Relaxed structures: Fm-3m Na2S(110) on F-43m GaN(110)

1 cell of Na2S(110) on 2 of GaN(110), with [1-10] along [001]; the film is strained by −1.8% and −1.8% in the plane and +1.1% along its normal. The learned potential PET-MAD placed the film on the substrate, for up to three pairs of terminations. DFT then relaxed up to 6 Å on each side of the interface, with the rest of the substrate held and the rest of the film rigid, and the same atoms of each slab alone.

The interface (24 Ga, 24 N, 16 Na and 8 S atoms), relaxed in r2SCAN+rVV10:
72
Lattice="0 4.4965 0 -6.359 0 0 0 0 50.4" pbc="T T F"
N -6.356 3.362 7.29
N -3.177 3.362 7.29
Ga -4.767 2.466 7.519
Ga -1.588 2.466 7.519
Ga -6.357 0.015 8.848
Ga -3.178 0.015 8.848
N -4.768 1.116 8.888
N -1.588 1.116 8.888
Ga -4.768 2.258 10.5
Ga -1.589 2.258 10.5
N -6.358 3.382 10.473
N -3.179 3.382 10.473
Ga -3.179 0 12.066
Ga 0 0 12.066
N -4.769 1.124 12.066
N -1.59 1.124 12.066
Ga -4.769 2.248 13.656
Ga -1.59 2.248 13.656
N -3.179 3.372 13.656
N 0 3.372 13.656
Ga -3.179 0 15.245
Ga 0 0 15.245
N -4.769 1.124 15.245
N -1.59 1.124 15.245
Ga -4.769 2.248 16.835
Ga -1.59 2.248 16.835
N -3.179 3.372 16.835
N 0 3.372 16.835
Ga -3.179 0 18.425
Ga 0 0 18.425
N -4.769 1.124 18.425
N -1.59 1.124 18.425
Ga -4.763 2.247 20.012
Ga -1.598 2.248 20.012
N -3.18 3.377 20.023
N -0.001 3.362 19.997
Ga -0.001 0.008 21.55
Ga -3.181 0.001 21.621
N -4.768 1.126 21.593
N -1.594 1.126 21.594
N -0.002 3.34 23.14
Ga -4.75 2.254 23.209
Ga -1.614 2.254 23.21
N -3.182 3.377 23.238
Ga -0.003 0.202 24.455
Ga -3.183 0.077 24.807
N -4.786 1.111 24.753
N -1.579 1.111 24.754
Na -4.767 1.728 26.967
Na -1.604 1.727 26.968
S -3.185 3.906 27.099
S -0.006 1.716 29.3
Na -4.783 3.966 29.329
Na -1.588 3.966 29.329
Na -4.79 1.716 31.626
Na -1.582 1.716 31.627
S -3.185 3.963 31.627
S -0.005 1.715 33.942
Na -4.761 3.964 33.943
Na -1.61 3.964 33.942
Na -4.79 1.716 36.257
Na -1.582 1.716 36.258
S -3.185 3.963 36.258
S -0.005 1.715 38.574
Na -4.761 3.964 38.574
Na -1.61 3.964 38.573
Na -4.801 1.714 40.867
Na -1.574 1.715 40.864
S -3.186 3.964 40.938
S -0.008 1.716 43.129
Na -4.885 3.963 43.149
Na -1.492 3.964 43.148

The strained slab of Fm-3m Na2S(110) alone (16 Na and 8 S atoms), relaxed in r2SCAN+rVV10:
24
Lattice="0 4.4965 0 -6.359 0 0 0 0 30.24" pbc="T T F"
Na -4.673 1.708 7.071
Na -1.706 1.707 7.073
S -3.188 3.955 7.094
S -0.006 1.708 9.283
Na -4.756 3.955 9.358
Na -1.618 3.955 9.354
Na -4.788 1.707 11.646
Na -1.581 1.707 11.647
S -3.183 3.955 11.647
S -0.004 1.706 13.962
Na -4.76 3.956 13.963
Na -1.609 3.955 13.962
Na -4.788 1.707 16.277
Na -1.581 1.707 16.278
S -3.183 3.955 16.278
S -0.004 1.706 18.594
Na -4.76 3.956 18.594
Na -1.609 3.955 18.593
Na -4.8 1.705 20.887
Na -1.573 1.706 20.884
S -3.185 3.955 20.958
S -0.007 1.707 23.149
Na -4.884 3.955 23.169
Na -1.491 3.956 23.168
